Relaxed point defects in Zn2SnSiN4 (Pmn21)

Each is one defect in a periodic cell, named by the atoms that it adds and removes. Nearby atoms may have rearranged, and its site needn't be the most stable one. Unless it was free, the lattice is the bulk crystal's, which may come from another functional.

Zn in place of one N atom (N31Si8Sn8Zn17, charge -2, atomic moments summing to 0.7 μB), loosely relaxed in r2SCAN:
64
Lattice="6.3482 5.6235 -5.2562 6.3482 -5.6235 -5.2562 -6.3482 5.6235 -5.2562" pbc="T T T"
N 4.525 6.563 -13.863
Zn 4.76 4.672 -13.144
Si 3.187 7.439 -13.144
N 3.14 1.794 -11.399
N 9.505 1.826 -11.354
N 3.177 7.377 -11.394
N 1.413 4.647 -11.124
N 4.851 4.55 -11.094
N 6.373 2.222 -10.94
Zn 1.492 0.88 -10.646
Zn 11.148 0.918 -10.636
Zn 4.709 1.018 -10.455
Zn 7.958 1.012 -10.462
Sn 3.091 3.611 -10.511
Si 6.329 3.85 -10.455
Zn 1.531 6.577 -10.472
Si 0.006 9.329 -10.435
Zn 4.387 6.269 -10.311
N -0.004 3.754 -8.914
N 6.332 -1.465 -8.782
N 6.325 3.874 -8.714
N -0.049 9.277 -8.693
N 1.748 0.947 -8.6
N -1.847 6.654 -8.582
N 4.555 1.039 -8.456
N 8.075 1.064 -8.455
N 3.112 -2.163 -8.377
N 9.467 -2.129 -8.395
N 3.129 3.481 -8.447
N 1.682 6.596 -8.445
N 4.456 6.551 -8.352
Sn -0.03 1.896 -8.021
Zn -1.598 4.682 -7.978
Zn 1.533 -0.981 -7.924
Zn 4.636 -0.909 -7.895
Zn 7.97 -0.853 -7.859
Si 3.094 1.818 -7.908
Sn 6.32 1.981 -7.899
Zn 1.539 4.656 -7.883
Zn 4.709 4.653 -7.804
Si 3.074 7.451 -7.827
Sn -0.102 7.361 -7.695
N -0.735 5.393 -6.379
N 3.074 1.793 -6.156
N 6.322 -3.47 -6.062
N 4.879 -0.989 -5.882
N 1.411 -0.996 -5.842
N 6.316 2.072 -5.835
N -4.964 4.544 -5.792
N 4.954 4.558 -5.798
N 1.684 4.71 -5.827
Zn -0.302 2.14 -5.632
Si 6.323 -1.856 -5.376
Sn 3.159 -1.955 -5.253
Zn 4.744 0.927 -5.296
Sn -3.036 3.724 -5.251
Si 0.075 4.355 -5.297
Zn 1.658 0.814 -5.154
Sn 3.238 3.616 -5.19
N 3.184 -2.125 -3.17
N 1.743 0.964 -3.153
Sn -0.073 2.041 -2.974
Si 3.139 1.824 -2.623
Zn 1.587 -0.944 -2.534

Zn in place of one Si atom (N32Si7Sn8Zn17, charge -2), relaxed in r2SCAN:
64
Lattice="6.3482 5.6235 -5.2562 6.3482 -5.6235 -5.2562 -6.3482 5.6235 -5.2562" pbc="T T T"
N 6.348 3.806 -14.025
N 4.591 6.613 -13.728
Zn 4.749 4.692 -13.133
N 3.185 1.816 -11.399
N 9.511 1.816 -11.399
N 3.2 7.466 -11.409
N 1.612 4.746 -11.191
N 6.348 2.121 -11.077
N 4.946 4.613 -11.104
Zn 1.582 0.909 -10.522
Zn 4.766 0.942 -10.514
Zn 7.93 0.942 -10.514
Zn 11.115 0.909 -10.522
Sn 3.169 3.689 -10.528
Si 6.348 3.782 -10.509
Zn 4.767 6.541 -10.524
Zn 1.604 6.559 -10.511
N 6.348 3.804 -8.763
N 6.349 -1.833 -8.747
N 3.157 -2.137 -8.462
N 9.54 -2.137 -8.462
N 1.758 0.989 -8.472
N 4.601 1.024 -8.49
N 8.096 1.024 -8.491
N 3.185 3.502 -8.454
N 0 3.846 -8.546
N -1.744 6.629 -8.464
N 1.745 6.629 -8.464
N 4.577 6.615 -8.497
Zn 1.6 -0.931 -7.877
Zn 4.737 -0.927 -7.891
Zn 7.96 -0.927 -7.891
Si 3.172 1.846 -7.889
Si 9.525 1.846 -7.889
Sn 6.348 1.948 -7.877
Sn 0.001 1.97 -7.881
Zn -1.604 4.693 -7.861
Zn 1.605 4.694 -7.86
Zn 4.747 4.696 -7.892
Si -3.171 7.457 -7.882
Si 3.171 7.457 -7.882
Sn 0 7.572 -7.89
N 3.148 1.842 -6.153
N 6.348 -3.725 -5.858
N 4.735 -0.876 -5.935
N -4.916 4.587 -5.854
N 4.916 4.587 -5.854
N 1.402 -1.011 -5.847
N 0 2.107 -5.787
N 6.349 2.117 -5.811
N -1.428 4.633 -5.798
N 1.428 4.633 -5.798
Sn 3.179 -1.935 -5.273
Zn 6.347 -1.81 -5.256
Zn 1.581 0.917 -5.268
Zn 4.744 0.936 -5.255
Sn -3.169 3.667 -5.257
Sn 3.169 3.667 -5.257
Si 6.349 3.778 -5.256
Si 0 3.775 -5.233
N 3.164 -2.122 -3.198
N 1.772 0.991 -3.241
Zn 1.602 -0.927 -2.636
Sn 0 1.925 -2.609

Si in place of one N atom (N31Si9Sn8Zn16, charge +3), loosely relaxed in r2SCAN:
64
Lattice="6.3482 5.6235 -5.2562 6.3482 -5.6235 -5.2562 -6.3482 5.6235 -5.2562" pbc="T T T"
N 6.349 3.805 -14.032
N 4.541 6.557 -13.91
Zn 4.744 4.7 -13.18
N 3.169 1.752 -11.42
N 9.491 1.853 -11.387
N 3.577 7.57 -11.445
N 6.352 2.087 -11.074
N 4.885 4.529 -11.141
N 1.459 4.655 -11.108
Zn 1.547 0.917 -10.598
Zn 11.088 0.902 -10.646
Zn 4.754 1.029 -10.498
Zn 7.963 0.994 -10.468
Sn 3.116 3.587 -10.514
Si 6.334 3.752 -10.507
Zn 1.479 6.504 -10.44
Zn 4.551 6.148 -10.203
N 0.021 3.874 -8.851
N 6.328 3.805 -8.774
N 1.774 0.965 -8.564
N 6.374 -1.648 -8.548
N 4.587 1.019 -8.495
N -1.757 6.636 -8.493
N 1.747 6.632 -8.469
N 3.16 -2.103 -8.415
N 9.514 -2.131 -8.443
N 8.115 1.048 -8.416
N 3.141 3.501 -8.447
N 4.583 6.626 -8.359
Sn -0.01 1.92 -8.207
Si 9.585 1.858 -7.99
Zn -1.575 4.722 -7.995
Zn 1.544 -0.909 -7.866
Si 3.142 1.839 -7.907
Sn 6.345 1.959 -7.883
Zn 4.736 4.63 -7.855
Zn 1.573 4.69 -7.881
Sn -0.015 7.584 -7.889
Zn 4.671 -0.862 -7.824
Zn 8.07 -0.856 -7.82
Si 3.138 7.482 -7.849
N 3.1 1.819 -6.155
Si -1.02 2.49 -6.084
N 1.386 -1.006 -5.856
N 4.895 -0.952 -5.851
N -1.388 4.403 -5.885
N -4.981 4.623 -5.905
N 4.906 4.578 -5.868
N 6.342 -3.462 -5.841
N 6.386 2.108 -5.817
N 1.441 4.65 -5.801
Sn 3.174 -1.929 -5.27
Si 6.34 -1.778 -5.313
Zn 4.756 0.958 -5.267
Si 6.318 3.775 -5.253
Zn 1.697 0.823 -5.214
Sn -3.323 3.741 -5.17
Sn 3.183 3.658 -5.236
Si 0.086 4.094 -4.953
N 3.188 -2.09 -3.208
N 1.715 1.024 -3.242
Zn 1.577 -0.93 -2.675
Si 3.168 1.835 -2.648
Sn -0.004 2.006 -2.645

Si in place of one N atom (N31Si9Sn8Zn16, charge +5), loosely relaxed in r2SCAN:
64
Lattice="6.3482 5.6235 -5.2562 6.3482 -5.6235 -5.2562 -6.3482 5.6235 -5.2562" pbc="T T T"
N 6.348 3.821 -14.01
N 4.649 6.667 -13.719
Zn 4.796 4.695 -13.118
Si 3.208 7.486 -13.11
N 3.147 1.805 -11.37
N 9.549 1.807 -11.368
N 3.168 7.427 -11.381
N 4.91 4.602 -11.096
N 6.347 2.128 -11.03
N 1.258 4.534 -10.871
Zn 1.541 0.93 -10.527
Zn 11.155 0.929 -10.525
Zn 4.771 0.989 -10.495
Zn 7.924 0.991 -10.493
Sn 3.187 3.635 -10.474
Si 6.35 3.791 -10.481
Zn 4.683 6.488 -10.527
Zn 1.581 6.645 -10.496
Si 0 9.42 -10.491
Si 0.004 4.473 -9.591
N 6.348 3.845 -8.734
N 1.699 1.043 -8.465
N 4.58 1.073 -8.458
N 8.115 1.073 -8.457
N 4.484 6.523 -8.527
N 3.121 -2.151 -8.419
N 9.574 -2.15 -8.418
N 6.347 -1.869 -8.382
N 3.071 3.53 -8.404
N -1.7 6.596 -8.437
N 1.697 6.596 -8.435
Zn 4.518 -0.82 -8.194
Zn 8.178 -0.82 -8.193
Zn 1.551 -0.928 -7.862
Si 3.138 1.863 -7.855
Sn 6.348 1.994 -7.864
Zn 4.71 4.627 -7.852
Si -3.162 7.437 -7.849
Si 3.163 7.436 -7.847
Sn -0.002 7.636 -7.828
Sn 0.002 1.88 -7.7
Zn -1.72 4.772 -7.626
Zn 1.723 4.772 -7.624
Si 6.35 -1.972 -6.568
N 6.346 -3.601 -6.103
N 3.181 1.803 -6.127
N 1.44 -1.021 -5.84
N 6.348 2.122 -5.8
N -4.929 4.627 -5.837
N 4.929 4.627 -5.836
N 5.094 -1.09 -5.613
N 0 2.105 -5.617
N -1.429 4.61 -5.637
N 1.429 4.61 -5.635
Zn 1.666 0.866 -5.272
Sn 3.16 -1.985 -5.217
Zn 4.767 1.019 -5.24
Sn -3.243 3.637 -5.228
Sn 3.243 3.635 -5.228
Si 0 3.779 -5.086
N 1.865 0.899 -3.272
N 3.279 -2.095 -3.147
Sn 0.001 1.508 -2.845
Zn 1.639 -0.997 -2.597

Si in place of one N atom (N31Si9Sn8Zn16, charge -1), loosely relaxed in r2SCAN:
64
Lattice="6.3482 5.6235 -5.2562 6.3482 -5.6235 -5.2562 -6.3482 5.6235 -5.2562" pbc="T T T"
N 6.359 3.799 -14.009
N 4.589 6.639 -13.726
Zn 4.776 4.712 -13.149
Si 3.179 7.484 -13.114
N 3.183 1.724 -11.392
N 9.562 1.927 -11.391
N 3.169 7.442 -11.385
N 6.292 2.221 -11.075
N 1.436 4.579 -11.135
N 4.911 4.659 -11.112
Sn 3.208 3.61 -10.619
Zn 1.564 6.531 -10.6
Zn 1.574 0.917 -10.482
Zn 4.814 0.882 -10.509
Zn 11.08 0.914 -10.51
Si 6.332 3.854 -10.5
Zn 4.694 6.52 -10.47
Si 0.012 9.413 -10.494
Zn 7.941 1.229 -10.389
N -0.038 3.77 -8.83
N 6.345 3.849 -8.757
N 6.288 -1.902 -8.697
N 3.235 3.441 -8.569
N 1.788 6.712 -8.598
N 1.742 1.003 -8.452
N 4.619 0.982 -8.483
N -1.71 6.592 -8.457
N 9.575 -2.163 -8.374
N 3.162 -2.088 -8.419
N 8.078 1.052 -8.391
N 4.574 6.606 -8.441
Zn 1.667 4.68 -8.217
Zn 7.937 -0.946 -7.98
Zn 1.58 -0.919 -7.856
Zn 4.744 -0.929 -7.873
Si 3.192 1.822 -7.894
Sn -0.003 1.971 -7.858
Sn 6.317 1.993 -7.873
Zn 4.703 4.675 -7.862
Si -3.144 7.416 -7.868
Si 3.175 7.496 -7.874
Sn 0.044 7.557 -7.87
Zn -1.564 4.671 -7.84
N 3.229 1.775 -6.15
Si 1.412 4.865 -6.03
N 4.957 -0.98 -5.861
N 6.35 -3.545 -5.817
N 1.425 -0.962 -5.826
N -0.087 2.014 -5.78
N 6.347 2.133 -5.815
N -4.939 4.629 -5.843
N -1.562 4.554 -5.799
N 4.985 4.623 -5.842
Si 6.346 -1.876 -5.297
Zn 1.594 0.976 -5.267
Sn 3.2 -1.869 -5.244
Zn 4.807 0.925 -5.238
Sn -3.27 3.639 -5.214
Sn 3.252 3.647 -5.22
Si -0.173 3.664 -5.18
N 3.181 -2.107 -3.184
N 1.775 0.982 -3.229
Zn 1.606 -0.934 -2.616
Sn 0.004 1.873 -2.604

Si in place of one N atom (N31Si9Sn8Zn16, charge -3), loosely relaxed in r2SCAN:
64
Lattice="6.3482 5.6235 -5.2562 6.3482 -5.6235 -5.2562 -6.3482 5.6235 -5.2562" pbc="T T T"
N 4.583 6.622 -13.726
Zn 4.812 4.655 -13.149
Si 3.173 7.484 -13.131
N 3.154 1.729 -11.424
N 9.561 1.956 -11.421
N 3.173 7.466 -11.414
N 1.421 4.572 -11.166
N 4.909 4.686 -11.096
N 6.274 2.265 -10.721
Zn 1.542 6.546 -10.655
Sn 3.206 3.619 -10.649
Zn 1.556 0.916 -10.484
Zn 4.802 0.904 -10.529
Zn 11.058 0.917 -10.51
Zn 4.676 6.551 -10.467
Si -0.009 9.381 -10.475
Zn 7.946 1.251 -10.396
Si 6.319 3.91 -10.396
N -0.038 3.794 -8.834
N 6.268 -1.861 -8.728
N 6.332 4.015 -8.652
N 1.959 6.668 -8.748
N -0.002 9.33 -8.744
N 3.24 3.435 -8.603
N -1.971 6.519 -8.645
N 1.713 0.993 -8.458
N 4.583 0.987 -8.482
N 3.156 -2.064 -8.416
N 9.542 -2.143 -8.352
N 8.073 1.059 -8.385
N 4.606 6.645 -8.444
Zn 1.71 4.728 -8.257
Zn 7.917 -0.922 -7.994
Sn 6.299 2.06 -7.99
Zn 1.51 -0.964 -7.855
Zn 4.725 -0.904 -7.891
Si 3.163 1.829 -7.915
Sn -0.02 1.99 -7.877
Zn -1.586 4.728 -7.872
Si 3.182 7.502 -7.92
Zn 4.659 4.729 -7.82
Sn 0.012 7.297 -7.782
N 3.182 1.8 -6.187
Si 1.38 4.916 -6.082
N 4.954 -0.989 -5.894
N 6.329 2.136 -5.897
N 6.332 -3.531 -5.786
N 1.401 -0.933 -5.81
N -0.107 2.05 -5.805
N -4.955 4.623 -5.82
N -1.592 4.569 -5.815
N 4.961 4.619 -5.81
Si 6.339 -1.86 -5.299
Sn 3.184 -1.839 -5.255
Zn 4.781 0.945 -5.309
Zn 1.573 1.005 -5.266
Sn -3.285 3.637 -5.207
Sn 3.226 3.641 -5.199
Si -0.185 3.704 -5.211
N 3.166 -2.114 -3.204
N 1.682 1.024 -3.235
Si 3.136 1.789 -2.663
Zn 1.633 -0.88 -2.582
Sn -0.023 1.924 -2.582

Si in place of one N atom (N31Si9Sn8Zn16, charge +2, atomic moments summing to 0.6 μB), loosely relaxed in r2SCAN:
64
Lattice="6.3482 5.6235 -5.2562 6.3482 -5.6235 -5.2562 -6.3482 5.6235 -5.2562" pbc="T T T"
N 6.343 3.81 -14.017
N 4.576 6.567 -13.933
Zn 4.728 4.704 -13.181
Si 3.307 7.496 -13.217
N 3.782 7.592 -11.453
N 3.14 1.78 -11.444
N 9.482 1.863 -11.383
N 6.362 2.102 -11.054
N 4.845 4.484 -11.139
N 1.421 4.654 -11.115
Zn 11.087 0.9 -10.668
Zn 1.561 0.877 -10.639
Zn 4.734 1.061 -10.473
Sn 3.072 3.569 -10.514
Si 6.325 3.756 -10.51
Si -0.012 9.389 -10.495
Zn 7.958 0.985 -10.45
Zn 1.398 6.481 -10.403
Zn 4.425 6.066 -10.161
N -0.001 3.842 -8.832
N 6.335 3.824 -8.774
N 6.347 -1.644 -8.648
N 1.834 0.946 -8.614
N 9.496 -2.116 -8.459
N -1.766 6.646 -8.502
N 1.731 6.639 -8.458
N 3.179 -2.109 -8.449
N 4.615 1.062 -8.445
N 8.163 1.068 -8.369
N 3.123 3.513 -8.443
N 4.564 6.616 -8.338
Sn 0.045 1.874 -8.235
Zn 1.582 -0.926 -7.899
Zn 8.015 -0.862 -7.853
Si 3.155 1.846 -7.902
Sn 6.377 1.979 -7.874
Zn -1.566 4.727 -7.895
Zn 1.548 4.694 -7.86
Sn -0.035 7.592 -7.862
Zn 4.687 -0.852 -7.842
Zn 4.737 4.621 -7.841
Si 3.128 7.498 -7.85
N 3.059 1.824 -6.151
Si -0.688 2.081 -5.961
N 6.34 -3.466 -5.865
N 1.385 -1.023 -5.874
N 4.882 -0.954 -5.851
N -4.941 4.568 -5.89
N 4.908 4.563 -5.856
N 6.367 2.102 -5.808
N 1.406 4.681 -5.814
N -1.467 4.803 -5.818
Sn 3.164 -1.924 -5.251
Si 6.312 -1.792 -5.304
Zn 4.72 0.965 -5.27
Zn 1.607 0.823 -5.245
Sn 3.139 3.676 -5.25
Sn -3.173 3.76 -5.231
Si -0.054 4.095 -5.1
N 1.708 1.026 -3.253
N 3.207 -2.078 -3.187
Zn 1.584 -0.92 -2.66
Si 3.156 1.848 -2.664
Sn -0.015 2.034 -2.684

Si in place of one N atom (N31Si9Sn8Zn16, charge +4, atomic moments summing to 0.7 μB), loosely relaxed in r2SCAN:
64
Lattice="6.3482 5.6235 -5.2562 6.3482 -5.6235 -5.2562 -6.3482 5.6235 -5.2562" pbc="T T T"
N 6.348 3.805 -14.009
N 4.639 6.643 -13.707
Zn 4.807 4.713 -13.117
Si 3.216 7.472 -13.112
N 3.137 1.803 -11.362
N 9.559 1.803 -11.362
N 3.162 7.42 -11.38
N 4.908 4.59 -11.09
N 6.348 2.117 -11.032
N 1.263 4.52 -10.88
Zn 4.71 6.495 -10.559
Zn 1.534 0.922 -10.504
Zn 11.162 0.922 -10.504
Zn 4.767 0.987 -10.495
Zn 7.929 0.987 -10.495
Sn 3.182 3.634 -10.47
Si 6.348 3.781 -10.482
Zn 1.583 6.626 -10.481
Si 0 9.41 -10.487
Si 0.001 4.507 -9.566
N 6.348 3.841 -8.733
N 1.71 1.02 -8.451
N 4.588 1.075 -8.457
N 8.108 1.075 -8.457
N 4.485 6.523 -8.536
N 3.139 -2.142 -8.412
N 9.558 -2.142 -8.411
N 6.348 -1.864 -8.375
N 3.073 3.523 -8.399
N -1.729 6.618 -8.425
N 1.729 6.618 -8.424
Zn 4.532 -0.816 -8.182
Zn 8.165 -0.816 -8.181
Zn 1.541 -0.91 -7.861
Si 3.132 1.849 -7.856
Sn 6.348 1.994 -7.854
Zn 4.71 4.631 -7.852
Sn 0 2.033 -7.815
Si -3.177 7.448 -7.842
Si 3.177 7.448 -7.842
Sn 0 7.613 -7.835
Zn -1.73 4.788 -7.63
Zn 1.732 4.789 -7.63
Si 6.348 -1.989 -6.547
N 6.348 -3.628 -6.122
N 3.185 1.796 -6.124
N 1.44 -1.033 -5.833
N 6.348 2.112 -5.792
N -4.929 4.616 -5.835
N 4.928 4.616 -5.835
N 5.086 -1.103 -5.623
N 0 2.107 -5.627
N -1.43 4.609 -5.639
N 1.43 4.609 -5.638
Zn 1.638 0.872 -5.303
Sn 3.166 -1.989 -5.214
Zn 4.765 1.002 -5.225
Sn -3.239 3.627 -5.223
Sn 3.238 3.627 -5.223
Si 0 3.766 -5.097
N 1.864 0.9 -3.28
N 3.276 -2.101 -3.143
Sn 0 1.529 -2.879
Zn 1.639 -0.992 -2.596

Si in place of one Zn atom (N32Si9Sn8Zn15, charge +2), loosely relaxed in r2SCAN:
64
Lattice="6.3482 5.6235 -5.2562 6.3482 -5.6235 -5.2562 -6.3482 5.6235 -5.2562" pbc="T T T"
N 6.341 3.836 -14.013
N 4.585 6.629 -13.728
Zn 4.727 4.698 -13.146
N 9.538 1.832 -11.392
N 3.156 7.478 -11.388
N 3.005 1.706 -11.317
N 6.321 2.125 -11.085
N 1.438 4.614 -11.104
N 4.91 4.618 -11.11
Zn 4.813 0.908 -10.505
Zn 7.928 0.929 -10.52
Zn 11.062 0.902 -10.499
Si 1.58 0.981 -10.529
Sn 3.182 3.695 -10.504
Si 0.047 3.773 -10.478
Si 6.343 3.788 -10.513
Zn 1.579 6.565 -10.506
Zn 4.753 6.56 -10.519
Si -0.027 9.468 -10.485
N 6.349 -1.837 -8.759
N 0.017 3.797 -8.752
N 6.347 3.82 -8.767
N 1.76 1.035 -8.727
N 3.164 -2.107 -8.451
N 4.616 0.988 -8.483
N 8.096 1.001 -8.475
N 3.179 3.503 -8.452
N -1.763 6.621 -8.456
N 1.742 6.628 -8.468
N 4.588 6.625 -8.471
N 9.513 -2.16 -8.411
Zn 1.593 -0.94 -7.892
Zn 4.762 -0.941 -7.882
Zn 7.941 -0.926 -7.895
Si 3.206 1.844 -7.931
Si 9.507 1.85 -7.878
Sn -0.028 1.955 -7.886
Sn 6.358 1.964 -7.892
Zn -1.587 4.691 -7.888
Zn 1.604 4.704 -7.864
Zn 4.746 4.696 -7.881
Si 3.164 7.471 -7.881
Sn -0.005 7.587 -7.897
N 3.157 1.77 -6.19
N 1.419 -0.999 -5.872
N -1.412 4.621 -5.85
N 6.52 -3.629 -5.755
N 4.965 -1.067 -5.847
N 0.009 2.106 -5.83
N 6.386 2.198 -5.822
N 1.435 4.611 -5.83
N 4.893 4.623 -5.84
N -4.935 4.881 -5.755
Sn 3.169 -1.945 -5.251
Zn 1.571 0.91 -5.269
Zn 4.79 0.916 -5.277
Sn 3.161 3.624 -5.251
Sn -3.156 3.693 -5.251
Si 0.01 3.777 -5.252
N 3.164 -2.105 -3.177
N 1.732 0.98 -3.232
Zn 1.592 -0.929 -2.657
Sn -0.009 1.929 -2.662
Si 3.141 1.798 -2.63

Sn in place of one N atom (N31Si8Sn9Zn16, charge +1), loosely relaxed in r2SCAN:
64
Lattice="6.3482 5.6235 -5.2562 6.3482 -5.6235 -5.2562 -6.3482 5.6235 -5.2562" pbc="T T T"
N 6.325 3.828 -14.013
N 4.493 6.575 -13.908
Zn 4.72 4.716 -13.153
N 3.15 1.823 -11.405
N 9.504 1.821 -11.406
N 3.294 7.461 -11.397
N 6.327 2.114 -11.072
N 4.846 4.496 -11.118
N 1.434 4.685 -11.128
Zn 1.577 0.877 -10.668
Zn 11.078 0.878 -10.67
Zn 4.723 1.048 -10.463
Zn 7.931 1.045 -10.464
Sn 3.081 3.613 -10.489
Si 6.325 3.757 -10.506
Zn 1.562 6.591 -10.511
Zn 4.372 6.204 -10.301
N -0.021 3.894 -8.875
N 6.325 3.826 -8.769
N 6.326 -1.623 -8.658
N 1.81 0.95 -8.65
N 3.166 -2.114 -8.458
N 9.484 -2.113 -8.456
N -1.764 6.654 -8.486
N 1.723 6.651 -8.486
N 4.572 1.068 -8.433
N 8.079 1.072 -8.434
Sn -0.023 1.91 -8.377
N 3.099 3.521 -8.421
N 4.546 6.611 -8.384
Zn 1.58 -0.909 -7.894
Zn 4.661 -0.856 -7.863
Zn 7.989 -0.851 -7.863
Si 3.106 1.847 -7.909
Si 9.546 1.851 -7.912
Sn 6.324 1.982 -7.863
Zn -1.572 4.724 -7.874
Zn 1.53 4.722 -7.872
Zn 4.724 4.656 -7.874
Si -3.169 7.488 -7.87
Si 3.126 7.488 -7.87
Sn -0.02 7.598 -7.879
N 3.008 1.836 -6.138
N 6.329 -3.442 -5.876
N 1.458 -1.129 -5.86
N 4.872 -0.938 -5.872
N -4.946 4.568 -5.867
N 4.902 4.568 -5.866
Sn -0.024 1.857 -5.814
N 6.327 2.108 -5.797
N -1.482 4.788 -5.817
N 1.437 4.787 -5.815
Si 6.327 -1.743 -5.342
Zn 4.746 0.968 -5.253
Sn -3.165 3.713 -5.251
Sn 3.224 -2.011 -5.235
Sn 3.122 3.712 -5.25
Si 6.326 3.774 -5.237
Si -0.023 4.133 -5.138
Zn 1.932 0.576 -5.041
N 3.205 -2.099 -3.165
N 1.759 0.99 -3.127
Sn -0.023 2.023 -2.725
Zn 1.578 -0.965 -2.618

Sn in place of one N atom (N31Si8Sn9Zn16, charge +3), loosely relaxed in r2SCAN:
64
Lattice="6.3482 5.6235 -5.2562 6.3482 -5.6235 -5.2562 -6.3482 5.6235 -5.2562" pbc="T T T"
N 6.349 3.787 -14.018
N 4.61 6.586 -13.716
Zn 4.802 4.695 -13.126
Si 3.227 7.468 -13.135
N 3.144 1.779 -11.367
N 9.554 1.779 -11.368
N 3.173 7.441 -11.399
N 6.349 2.111 -11.051
N 1.365 4.567 -11.12
N 4.915 4.583 -11.097
Zn 4.692 6.485 -10.56
Zn 1.515 0.931 -10.51
Zn 11.183 0.931 -10.51
Zn 4.773 0.982 -10.479
Zn 7.925 0.982 -10.48
Sn 3.175 3.631 -10.523
Si 6.348 3.772 -10.493
Zn 1.592 6.59 -10.523
Si 0.001 9.398 -10.496
Sn 0.001 4.454 -9.273
N 6.349 3.833 -8.745
N 1.741 0.962 -8.46
N 4.593 1.087 -8.467
N 8.106 1.089 -8.467
N 4.489 6.514 -8.528
N 3.166 -2.137 -8.403
N 9.533 -2.138 -8.402
N 6.35 -1.849 -8.419
N 3.064 3.522 -8.443
N -1.765 6.652 -8.443
N 1.767 6.653 -8.442
Zn 4.53 -0.794 -8.06
Zn 8.17 -0.793 -8.061
Zn 1.548 -0.929 -7.87
Si 3.124 1.844 -7.878
Sn 6.349 1.991 -7.857
Zn 4.725 4.629 -7.863
Sn 0.001 7.586 -7.857
Sn 0.002 1.987 -7.802
Si -3.197 7.461 -7.846
Si 3.198 7.462 -7.846
Zn -1.906 4.873 -7.545
Zn 1.91 4.873 -7.545
Si 6.35 -1.949 -6.568
N 6.349 -3.598 -6.152
N 3.177 1.817 -6.142
N 4.986 -1.057 -5.862
N 1.434 -1.041 -5.841
N 6.349 2.104 -5.797
N -4.925 4.606 -5.841
N 4.927 4.606 -5.841
N -1.433 4.607 -5.635
N 1.436 4.607 -5.635
N 0.001 2.081 -5.522
Sn 3.175 -1.992 -5.268
Zn 1.657 0.862 -5.304
Zn 4.758 0.968 -5.266
Sn -3.233 3.624 -5.194
Sn 3.235 3.624 -5.195
Si 0.001 3.767 -5.077
N 1.861 0.891 -3.273
N 3.287 -2.101 -3.187
Sn 0 1.591 -2.954
Zn 1.625 -0.994 -2.607

Sn in place of one N atom (N31Si8Sn9Zn16, charge +5), loosely relaxed in r2SCAN:
64
Lattice="6.3482 5.6235 -5.2562 6.3482 -5.6235 -5.2562 -6.3482 5.6235 -5.2562" pbc="T T T"
N 6.298 3.805 -14.016
N 4.479 6.569 -13.844
Zn 4.739 4.7 -13.127
N 9.451 1.79 -11.457
N 3.22 7.482 -11.431
N 3.202 1.894 -11.302
N 6.347 2.158 -11.092
N 4.929 4.643 -11.108
N 1.451 4.709 -11.132
Zn 10.904 0.776 -10.654
Zn 1.635 0.895 -10.705
Zn 4.765 1.025 -10.469
Zn 7.887 0.99 -10.505
Sn 3.152 3.744 -10.465
Si 6.332 3.802 -10.484
Zn 4.562 6.464 -10.466
Zn 1.589 6.619 -10.538
Sn -0.152 1.972 -8.753
N 6.326 3.83 -8.76
N -0.029 3.967 -8.827
N 6.323 -1.783 -8.71
N 3.171 -2.118 -8.463
N 8.052 1.034 -8.492
N -1.864 6.642 -8.489
N 1.706 6.633 -8.514
N 4.572 6.631 -8.483
N 9.487 -2.077 -8.399
N 4.541 1.032 -8.445
N 3.116 3.525 -8.407
N 1.636 1.01 -8.324
Zn 1.583 -1.025 -7.976
Zn 4.669 -0.882 -7.891
Zn 7.968 -0.862 -7.864
Si 3.142 1.88 -7.886
Si 9.48 1.858 -7.918
Sn 6.317 1.975 -7.901
Zn -1.622 4.71 -7.87
Zn 1.568 4.726 -7.883
Zn 4.727 4.682 -7.895
Si 3.118 7.463 -7.936
Sn -0.037 7.569 -7.901
Si -3.192 7.563 -7.76
Sn 0.859 1.187 -6.135
N 2.999 1.806 -6.088
N 4.885 -0.936 -5.896
N 4.888 4.555 -5.88
N 1.446 -0.911 -5.812
N 6.358 2.146 -5.842
N -4.937 4.618 -5.81
N 1.422 4.62 -5.848
N -1.446 4.671 -5.849
N 6.325 -3.426 -5.734
Sn 3.232 -2.049 -5.309
Si 6.358 -1.66 -5.322
Zn 4.933 0.965 -5.287
Sn -3.18 3.681 -5.259
Sn 3.158 3.684 -5.185
Si 6.325 3.788 -5.239
Si -0.02 4.182 -5.097
Zn 2.666 0.437 -4.541
N 3.168 -2.098 -3.233
N 1.712 1.038 -2.986
Zn 1.538 -0.996 -2.562
Sn -0.073 1.971 -2.604
